Relaxed crystal structures

Ta2Te3 (C2/m), relaxed in rev-vdW-DF2:
{"group": "C2/m", "cell": {"a": 14.705, "b": 3.486, "c": 12.19, "beta": 122.93}, "sites": [["Ta", "4i", 0.0829, 0, 0.1452], ["Ta", "4i", 0.2739, 0, 0.612], ["Te", "4i", 0.0674, 0, 0.3648], ["Te", "4i", 0.3098, 0, 0.2845], ["Te", "4i", 0.3963, 0, 0.0296]]}

KRhAs (P4/nmm), relaxed in rev-vdW-DF2:
{"group": "P4/nmm", "origin": 2, "cell": {"a": 4.022, "c": 10.159}, "sites": [["K", "2c", 0.25, 0.25, 0.3078], ["Rh", "2a", 0.75, 0.25, 0], ["As", "2c", 0.25, 0.25, 0.8621]]}

KRuAs (P4/nmm), relaxed in rev-vdW-DF2:
{"group": "P4/nmm", "origin": 2, "cell": {"a": 4.19, "c": 7.845}, "sites": [["K", "2c", 0.25, 0.25, 0.3434], ["Ru", "2a", 0.75, 0.25, 0], ["As", "2c", 0.25, 0.25, 0.8377]]}

AcIrI (R-3m), relaxed in rev-vdW-DF2:
{"group": "R-3m", "cell": {"a": 4.445, "c": 35.624}, "sites": [["Ac", "6c", 0, 0, 0.0555], ["Ir", "6c", 0, 0, 0.334], ["I", "6c", 0, 0, 0.214]]}

Ba2Zn (I4/mmm), relaxed in rev-vdW-DF2:
{"group": "I4/mmm", "cell": {"a": 4.107, "c": 14.732}, "sites": [["Ba", "4e", 0, 0, 0.3713], ["Zn", "2a", 0, 0, 0]]}

AcIrI (P4/nmm), relaxed in rev-vdW-DF2:
{"group": "P4/nmm", "origin": 2, "cell": {"a": 4.109, "c": 11.093}, "sites": [["Ac", "2c", 0.25, 0.25, 0.1914], ["Ir", "2a", 0.75, 0.25, 0], ["I", "2c", 0.25, 0.25, 0.6348]]}

Ta2Se (P4/nmm), relaxed in rev-vdW-DF2:
{"group": "P4/nmm", "origin": 2, "cell": {"a": 3.376, "c": 9.945}, "sites": [["Ta", "2c", 0.25, 0.25, 0.0761], ["Ta", "2c", 0.25, 0.25, 0.7603], ["Se", "2c", 0.25, 0.25, 0.3636]]}
